Relaxed structures from a DFT study of an adlayer of NH2 on Mo/N-terminated β-Mo2N(001)

They can include metastable forms and reference structures, such as a clean host or a free molecule. Learned potentials proposed many of the starting structures, and made any amorphous part.

A slab (H28Mo72N50), relaxed in rev-vdW-DF2 with the first 72 atoms held:
150
Lattice="12.0037 0 0 -3.0009 9.0027 0 0 0 27.5" pbc="T T F"
Mo 1.511 1.5 6
Mo 7.512 1.5 6
Mo -1.49 4.501 6
Mo 4.511 4.501 6
Mo 1.51 7.502 6
Mo 7.512 7.502 6
N 0.01 0 6.094
N 6.012 0 6.094
N 3.011 3.001 6.094
N 9.013 3.001 6.094
N 0.01 6.002 6.094
N 6.012 6.002 6.094
Mo 4.511 1.5 6.189
Mo 10.513 1.5 6.189
Mo 1.511 4.501 6.189
Mo 7.512 4.501 6.189
Mo -1.49 7.502 6.189
Mo 4.511 7.502 6.189
Mo 3.011 0 7.997
Mo 9.013 0 7.997
Mo 0.01 3.001 7.997
Mo 6.012 3.001 7.997
Mo 3.011 6.002 7.997
Mo 9.013 6.002 7.997
N 1.511 1.5 8.091
N 7.512 1.5 8.091
N -1.49 4.501 8.091
N 4.511 4.501 8.091
N 1.51 7.502 8.091
N 7.512 7.502 8.091
Mo 0.01 0 8.185
Mo 6.012 0 8.185
Mo 3.011 3.001 8.185
Mo 9.013 3.001 8.185
Mo 0.01 6.002 8.185
Mo 6.012 6.002 8.185
Mo 4.511 1.5 9.993
Mo 10.513 1.5 9.993
Mo 1.511 4.501 9.993
Mo 7.512 4.501 9.993
Mo -1.49 7.502 9.993
Mo 4.511 7.502 9.993
N 3.011 0 10.088
N 9.013 0 10.088
N 0.01 3.001 10.088
N 6.012 3.001 10.088
N 3.011 6.002 10.088
N 9.013 6.002 10.088
Mo 1.511 1.5 10.182
Mo 7.512 1.5 10.182
Mo -1.49 4.501 10.182
Mo 4.511 4.501 10.182
Mo 1.51 7.502 10.182
Mo 7.512 7.502 10.182
Mo 0.01 0 11.99
Mo 6.012 0 11.99
Mo 3.011 3.001 11.99
Mo 9.013 3.001 11.99
Mo 0.01 6.002 11.99
Mo 6.012 6.002 11.99
N 4.511 1.5 12.084
N 10.513 1.5 12.084
N 1.511 4.501 12.084
N 7.512 4.501 12.084
N -1.49 7.502 12.084
N 4.511 7.502 12.084
Mo 3.011 0 12.178
Mo 9.013 0 12.178
Mo 0.01 3.001 12.178
Mo 6.012 3.001 12.178
Mo 3.011 6.002 12.178
Mo 9.013 6.002 12.178
Mo -1.475 4.528 13.893
N 0.002 0.028 14.009
N 3.015 2.978 14.028
N 9.023 3.002 14.033
Mo 4.554 4.522 13.966
Mo 1.498 7.527 13.975
Mo 7.525 1.503 14.089
N 6.01 6.015 14.123
Mo 7.472 7.523 14.051
N 3.028 9 14.068
Mo 4.536 1.477 14.228
Mo 10.502 1.495 14.238
Mo 1.513 4.46 14.215
Mo 7.525 4.481 14.209
N 0.021 5.994 14.173
Mo -1.437 7.516 14.156
Mo 1.48 1.52 14.253
Mo 4.558 7.596 14.371
Mo 2.857 5.84 15.813
N -1.501 4.512 15.947
Mo 9.011 5.96 15.893
Mo 6.016 2.932 15.974
N 4.627 4.567 16.021
N 1.627 7.516 16.046
Mo 0.067 8.908 16.041
Mo 9.071 0.148 16.064
Mo 9.05 2.893 16.076
Mo -0.159 3.009 16.081
Mo 3.317 2.963 16.086
N 7.496 7.524 16.102
Mo -2.812 8.844 16.051
Mo 6.142 0.153 16.172
N 1.586 1.385 16.398
Mo 0.207 5.748 16.454
N 4.915 7.092 16.515
Mo 6.464 5.648 16.582
N -1.335 7.316 16.587
N 7.508 1.803 17.042
H 4.146 6.699 17.121
N 1.57 2.518 17.28
H 5.213 7.778 17.27
H -1.378 7.248 17.613
N 4.66 2.686 17.728
N 1.964 5.405 17.682
N 10.424 2.739 17.784
N 8.243 5.584 17.844
H 2.059 4.452 18.044
N 3.008 8.703 18.238
N 6.337 8.861 18.244
H 4.777 1.822 18.26
H 10.434 1.874 18.331
H 1.611 2.204 18.263
H 4.88 3.487 18.33
H 8.345 4.673 18.304
N 0.232 8.883 18.298
N 9.02 8.934 18.3
N 7.464 2.202 18.45
H 10.546 3.544 18.411
H 2.682 7.744 18.389
H 7.945 8.948 18.443
N 5.757 5.535 18.52
N -0.472 5.771 18.477
H 1.948 6.045 18.483
H 1.248 9 18.531
H -1.47 5.541 18.575
H 8.122 6.295 18.576
H 6.322 7.896 18.613
H 0.384 0.799 18.703
H 4.745 5.424 18.661
H -0.055 7.961 18.683
H 8.704 0.388 18.848
H 2.711 0.614 18.783
H -2.581 8.159 18.841
H 3.859 8.78 18.803
H 8.403 2.14 18.856
H 6.806 1.614 18.974
H 6.244 5.005 19.246
H 0.032 5.221 19.18

A slab (H28Mo72N50), relaxed in rev-vdW-DF2 with the first 72 atoms held:
150
Lattice="12.0037 0 0 -3.0009 9.0027 0 0 0 27.5" pbc="T T F"
Mo 1.511 1.5 6
Mo 7.512 1.5 6
Mo -1.49 4.501 6
Mo 4.511 4.501 6
Mo 1.51 7.502 6
Mo 7.512 7.502 6
N 0.01 0 6.094
N 6.012 0 6.094
N 3.011 3.001 6.094
N 9.013 3.001 6.094
N 0.01 6.002 6.094
N 6.012 6.002 6.094
Mo 4.511 1.5 6.189
Mo 10.513 1.5 6.189
Mo 1.511 4.501 6.189
Mo 7.512 4.501 6.189
Mo -1.49 7.502 6.189
Mo 4.511 7.502 6.189
Mo 3.011 0 7.997
Mo 9.013 0 7.997
Mo 0.01 3.001 7.997
Mo 6.012 3.001 7.997
Mo 3.011 6.002 7.997
Mo 9.013 6.002 7.997
N 1.511 1.5 8.091
N 7.512 1.5 8.091
N -1.49 4.501 8.091
N 4.511 4.501 8.091
N 1.51 7.502 8.091
N 7.512 7.502 8.091
Mo 0.01 0 8.185
Mo 6.012 0 8.185
Mo 3.011 3.001 8.185
Mo 9.013 3.001 8.185
Mo 0.01 6.002 8.185
Mo 6.012 6.002 8.185
Mo 4.511 1.5 9.993
Mo 10.513 1.5 9.993
Mo 1.511 4.501 9.993
Mo 7.512 4.501 9.993
Mo -1.49 7.502 9.993
Mo 4.511 7.502 9.993
N 3.011 0 10.088
N 9.013 0 10.088
N 0.01 3.001 10.088
N 6.012 3.001 10.088
N 3.011 6.002 10.088
N 9.013 6.002 10.088
Mo 1.511 1.5 10.182
Mo 7.512 1.5 10.182
Mo -1.49 4.501 10.182
Mo 4.511 4.501 10.182
Mo 1.51 7.502 10.182
Mo 7.512 7.502 10.182
Mo 0.01 0 11.99
Mo 6.012 0 11.99
Mo 3.011 3.001 11.99
Mo 9.013 3.001 11.99
Mo 0.01 6.002 11.99
Mo 6.012 6.002 11.99
N 4.511 1.5 12.084
N 10.513 1.5 12.084
N 1.511 4.501 12.084
N 7.512 4.501 12.084
N -1.49 7.502 12.084
N 4.511 7.502 12.084
Mo 3.011 0 12.178
Mo 9.013 0 12.178
Mo 0.01 3.001 12.178
Mo 6.012 3.001 12.178
Mo 3.011 6.002 12.178
Mo 9.013 6.002 12.178
N -0.009 0.034 14.028
N 5.993 0.034 14.028
N 3.021 2.991 14.049
N 9.023 2.991 14.049
Mo -1.471 4.532 13.964
Mo 4.53 4.532 13.964
Mo 1.475 7.505 13.997
Mo 7.476 7.505 13.997
Mo 1.57 1.465 14.105
Mo 7.572 1.465 14.105
N 0.001 6.011 14.141
N 6.003 6.011 14.141
Mo 4.505 1.515 14.248
Mo 10.507 1.516 14.248
Mo 1.52 4.476 14.223
Mo 7.521 4.476 14.223
Mo -1.519 7.583 14.264
Mo 4.482 7.583 14.264
Mo 0.023 3.031 15.915
Mo 6.025 3.032 15.915
Mo 2.975 5.923 15.88
Mo 8.977 5.923 15.881
Mo 3.01 0.02 15.986
Mo 9.012 0.02 15.986
N 4.494 4.456 16.049
N 10.496 4.456 16.049
Mo 0.093 0.114 16.117
Mo 6.095 0.114 16.117
N 1.545 7.558 16.05
N 7.547 7.558 16.05
Mo 2.957 2.893 16.15
Mo 8.959 2.893 16.15
N -1.122 7.213 16.333
N 4.88 7.213 16.333
Mo 0.368 5.745 16.521
Mo 6.37 5.745 16.521
N 1.283 1.748 16.886
N 7.285 1.748 16.886
H -1.609 7.365 17.235
H 4.393 7.365 17.234
N 2.121 5.607 17.79
N 8.123 5.607 17.79
N 0.571 2.436 17.976
N 6.573 2.436 17.976
N 3.341 3.064 18.199
N 9.342 3.064 18.199
H 2.372 4.689 18.21
H 8.374 4.689 18.209
N 2.944 8.788 18.239
N 8.946 8.789 18.239
N 0.146 8.884 18.231
N 6.149 8.884 18.231
H 4.213 3.562 18.401
H 10.215 3.562 18.401
N -0.371 5.754 18.448
N 5.631 5.754 18.448
H 4.132 0.118 18.484
H 10.134 0.118 18.483
H -0.033 1.784 18.499
H 5.969 1.785 18.499
H 1.219 3 18.545
H 7.221 2.999 18.545
H -1.381 5.6 18.547
H 4.621 5.6 18.547
H 2.611 7.859 18.499
H 8.613 7.859 18.5
H 2.017 6.285 18.553
H 8.019 6.285 18.553
H -0.053 7.918 18.558
H 5.949 7.918 18.558
H 2.505 0.528 18.688
H 8.508 0.529 18.688
H 3.277 2.298 18.873
H 9.279 2.298 18.873
H -2.274 8.968 18.869
H 3.728 8.967 18.869
H 0.106 5.299 19.229
H 6.108 5.299 19.229
